Relaxed structures: R-3c Al2O3(01-12) on P42/mmc PtS(001)

2 cells of Al2O3(01-12) on 4 of PtS(001), with [2-201] along [100]; the film is strained by +3.5% and −3.9% in the plane and +0.4% along its normal. The learned potential PET-MAD placed the film on the substrate, for up to three pairs of terminations. DFT then relaxed up to 6 Å on each side of the interface, with the rest of the substrate held and the rest of the film rigid, and the same atoms of each slab alone.

The interface (40 Al, 60 O, 32 Pt and 32 S atoms), relaxed in r2SCAN+rVV10:
164
Lattice="6.9529 0 0 0 6.9529 0 0 0 56" pbc="T T F"
S 3.448 1.745 7.11
S 6.925 1.743 7.111
Pt 1.706 0.444 8.418
Pt 5.183 0.443 8.419
Pt 1.706 3.043 8.419
Pt 5.182 3.042 8.419
S 3.443 3.525 9.796
S 6.92 3.524 9.795
S 3.443 6.906 9.793
S 6.92 6.905 9.794
Pt 3.459 1.737 11.329
Pt 6.936 1.737 11.329
Pt 3.46 5.215 11.338
Pt 6.936 5.213 11.337
S 0 0 12.86
S 3.476 0 12.86
S 0 3.476 12.86
S 3.476 3.476 12.86
Pt 1.738 0 14.39
Pt 5.215 0 14.39
Pt 1.738 3.476 14.39
Pt 5.215 3.476 14.39
S 0 0 15.921
S 3.476 0 15.921
S 0 3.476 15.921
S 3.476 3.476 15.921
Pt 0 1.738 17.451
Pt 3.476 1.738 17.451
Pt 0 5.215 17.451
Pt 3.476 5.215 17.451
S 0 0 18.981
S 3.476 0 18.981
S 0 3.476 18.981
S 3.476 3.476 18.981
Pt 1.738 0 20.512
Pt 5.215 0 20.512
Pt 1.738 3.476 20.512
Pt 5.215 3.476 20.512
S 0 0 22.042
S 3.476 0 22.042
S 0 3.476 22.042
S 3.476 3.476 22.042
Pt 0 1.738 23.572
Pt 3.476 1.738 23.572
Pt 0 5.215 23.572
Pt 3.476 5.215 23.572
S 0 0 25.103
S 3.476 0 25.103
S 0 3.476 25.103
S 3.476 3.476 25.103
Pt 1.739 0.04 26.636
Pt 5.215 0.023 26.648
Pt 1.737 3.454 26.636
Pt 5.214 3.473 26.648
S 0.048 0.065 28.167
S 3.426 3.445 28.169
S 0.047 3.515 28.171
S 3.426 6.951 28.174
Pt 6.535 1.798 29.539
Pt 3.877 5.191 29.54
Pt 6.554 5.274 29.532
Pt 3.873 1.717 29.56
S 5.373 3.576 30.761
S 5.031 6.894 30.767
O 6.044 1.566 32.899
O 3.633 2.636 32.883
O 2.564 5.035 32.864
O 0.195 6.14 32.874
Al 5.322 3.194 33.236
Al 5.503 6.837 33.237
Al 2.037 3.376 33.298
Al 1.85 6.65 33.296
O 3.749 0.085 33.809
O 1.643 1.455 33.795
O 0.288 3.576 33.788
O 5.128 4.94 33.798
Al 3.474 1.735 34.578
Al 6.943 1.747 34.57
Al 3.489 5.228 34.579
Al 6.936 5.22 34.569
O 6.212 0.039 35.004
O 5.171 2.485 35.003
O 2.748 3.523 35.016
O 1.697 5.942 35.016
O 2.892 1.268 36.294
O 0.47 2.324 36.29
O 6.37 4.745 36.293
O 3.948 5.799 36.297
Al 2.177 3.027 36.683
Al 5.664 3.039 36.676
Al 2.188 6.513 36.683
Al 5.657 6.505 36.677
O 5.376 1.208 37.394
O 4.009 3.316 37.398
O 1.899 4.683 37.399
O 0.533 6.794 37.397
Al 0.253 1.495 38.098
Al 3.721 1.486 38.099
Al 0.245 4.962 38.099
Al 3.729 4.972 38.098
O 1.963 2.207 38.446
O 6.488 3.253 38.448
O 5.44 5.683 38.446
O 3.011 6.729 38.448
O 6.616 1.027 39.8
O 4.189 2.074 39.801
O 3.139 4.504 39.8
O 0.713 5.551 39.801
Al 2.431 2.792 40.149
Al 5.902 2.784 40.15
Al 2.425 6.26 40.15
Al 5.907 6.268 40.149
O 2.138 0.964 40.865
O 0.777 3.077 40.866
O 5.615 4.44 40.865
O 4.254 6.553 40.866
Al 0.484 1.246 41.585
Al 3.969 1.256 41.584
Al 0.492 4.732 41.584
Al 3.961 4.723 41.585
O 5.679 1.967 41.932
O 3.251 3.013 41.934
O 2.203 5.444 41.932
O 6.727 6.489 41.934
O 3.379 0.788 43.286
O 0.952 1.835 43.286
O 6.855 4.264 43.286
O 4.429 5.311 43.286
Al 2.665 2.544 43.635
Al 6.147 2.552 43.635
Al 2.671 6.029 43.635
Al 6.141 6.021 43.635
O 5.854 0.724 44.35
O 4.493 2.837 44.352
O 2.378 4.201 44.35
O 1.017 6.314 44.352
Al 0.734 1.016 45.066
Al 4.2 1.005 45.066
Al 0.724 4.482 45.066
Al 4.21 4.492 45.066
O 2.44 1.722 45.447
O 0.019 2.776 45.447
O 5.916 5.198 45.447
O 3.495 6.253 45.447
O 0.174 0.52 46.726
O 4.696 1.567 46.727
O 3.65 3.997 46.726
O 1.219 5.044 46.727
Al 2.908 2.291 47.176
Al 6.402 2.308 47.175
Al 2.926 5.784 47.175
Al 6.385 5.767 47.176
O 2.63 0.475 47.962
O 1.265 2.587 47.963
O 6.106 3.952 47.962
O 4.741 6.063 47.963
Al 0.868 0.657 48.461
Al 4.559 0.871 48.461
Al 4.345 4.133 48.461
Al 1.083 4.348 48.461
O 6.221 1.374 48.863
O 3.843 2.472 48.865
O 2.744 4.85 48.863
O 0.367 5.949 48.865

The slab of P42/mmc PtS(001) alone (32 Pt and 32 S atoms), relaxed in r2SCAN+rVV10:
64
Lattice="6.9529 0 0 0 6.9529 0 0 0 38.4" pbc="T T F"
S 3.448 1.745 7.333
S 6.925 1.743 7.334
Pt 1.706 0.444 8.642
Pt 5.183 0.443 8.642
Pt 1.706 3.043 8.642
Pt 5.182 3.042 8.642
S 3.443 3.525 10.019
S 6.92 3.524 10.018
S 3.443 6.906 10.016
S 6.92 6.905 10.017
Pt 3.459 1.737 11.552
Pt 6.936 1.737 11.552
Pt 3.46 5.215 11.561
Pt 6.936 5.213 11.56
S 0 0 13.083
S 3.476 0 13.083
S 0 3.476 13.083
S 3.476 3.476 13.083
Pt 1.738 0 14.614
Pt 5.215 0 14.614
Pt 1.738 3.476 14.614
Pt 5.215 3.476 14.614
S 0 0 16.144
S 3.476 0 16.144
S 0 3.476 16.144
S 3.476 3.476 16.144
Pt 0 1.738 17.674
Pt 3.476 1.738 17.674
Pt 0 5.215 17.674
Pt 3.476 5.215 17.674
S 0 0 19.204
S 3.476 0 19.204
S 0 3.476 19.204
S 3.476 3.476 19.204
Pt 1.738 0 20.735
Pt 5.215 0 20.735
Pt 1.738 3.476 20.735
Pt 5.215 3.476 20.735
S 0 0 22.265
S 3.476 0 22.265
S 0 3.476 22.265
S 3.476 3.476 22.265
Pt 0 1.738 23.796
Pt 3.476 1.738 23.796
Pt 0 5.215 23.796
Pt 3.476 5.215 23.796
S 0 0 25.326
S 3.476 0 25.326
S 0 3.476 25.326
S 3.476 3.476 25.326
Pt 1.738 0 26.859
Pt 5.215 0 26.87
Pt 1.738 3.476 26.86
Pt 5.215 3.476 26.87
S 0.048 3.474 28.393
S 3.428 3.475 28.393
S 0.048 6.951 28.393
S 3.428 6.952 28.393
Pt 3.899 1.737 29.752
Pt 6.53 1.736 29.752
Pt 3.899 5.213 29.752
Pt 6.53 5.213 29.752
S 5.215 3.475 31.036
S 5.215 6.952 31.036

The strained slab of R-3c Al2O3(01-12) alone (40 Al and 60 O atoms), relaxed in r2SCAN+rVV10:
100
Lattice="6.9529 0 0 0 6.9529 0 0 0 30.24" pbc="T T F"
O 6.014 1.585 7.13
O 3.637 2.684 7.13
O 2.538 5.061 7.13
O 0.16 6.161 7.13
Al 5.298 3.189 7.529
Al 2.033 3.4 7.529
Al 1.821 6.666 7.529
Al 5.509 6.877 7.529
O 3.748 0.108 8.033
O 1.637 1.473 8.033
O 0.272 3.584 8.033
O 5.114 4.95 8.032
Al 3.453 1.755 8.812
Al 6.943 1.769 8.812
Al 3.467 5.245 8.812
Al 6.929 5.232 8.812
O 6.204 0.064 9.264
O 5.158 2.494 9.264
O 2.728 3.54 9.264
O 1.681 5.971 9.264
O 2.883 1.284 10.537
O 0.462 2.339 10.537
O 6.36 4.76 10.537
O 3.938 5.815 10.537
Al 2.169 3.044 10.928
Al 5.654 3.054 10.927
Al 2.178 6.53 10.927
Al 5.645 6.52 10.928
O 5.366 1.223 11.647
O 4 3.332 11.647
O 1.89 4.699 11.647
O 0.524 6.809 11.647
Al 0.243 1.511 12.344
Al 3.712 1.501 12.345
Al 0.235 4.978 12.345
Al 3.72 4.987 12.344
O 1.954 2.222 12.692
O 6.478 3.268 12.694
O 5.43 5.699 12.692
O 3.002 6.745 12.694
O 6.606 1.043 14.046
O 4.179 2.09 14.047
O 3.13 4.519 14.046
O 0.703 5.566 14.047
Al 2.421 2.807 14.395
Al 5.892 2.799 14.395
Al 2.415 6.276 14.395
Al 5.898 6.284 14.395
O 2.129 0.979 15.111
O 0.767 3.092 15.112
O 5.605 4.456 15.111
O 4.244 6.569 15.112
Al 0.475 1.261 15.831
Al 3.959 1.272 15.83
Al 0.483 4.748 15.83
Al 3.951 4.738 15.831
O 5.67 1.983 16.178
O 3.241 3.029 16.179
O 2.193 5.459 16.178
O 6.717 6.505 16.179
O 3.369 0.803 17.532
O 0.943 1.85 17.532
O 6.846 4.28 17.532
O 4.419 5.327 17.532
Al 2.655 2.56 17.881
Al 6.137 2.568 17.881
Al 2.661 6.044 17.881
Al 6.131 6.037 17.881
O 5.844 0.74 18.596
O 4.483 2.853 18.598
O 2.368 4.216 18.596
O 1.007 6.329 18.598
Al 0.724 1.031 19.312
Al 4.191 1.021 19.312
Al 0.714 4.497 19.312
Al 4.201 4.508 19.312
O 2.43 1.737 19.693
O 0.009 2.792 19.693
O 5.907 5.214 19.693
O 3.485 6.268 19.693
O 0.164 0.536 20.972
O 4.686 1.583 20.973
O 3.64 4.012 20.972
O 1.21 5.059 20.973
Al 2.899 2.306 21.422
Al 6.393 2.323 21.421
Al 2.916 5.8 21.421
Al 6.375 5.783 21.422
O 2.62 0.491 22.208
O 1.255 2.602 22.209
O 6.096 3.967 22.208
O 4.732 6.079 22.209
Al 0.859 0.672 22.707
Al 4.55 0.887 22.707
Al 4.335 4.149 22.707
Al 1.073 4.363 22.707
O 6.211 1.389 23.109
O 3.833 2.488 23.111
O 2.735 4.866 23.109
O 0.357 5.964 23.111
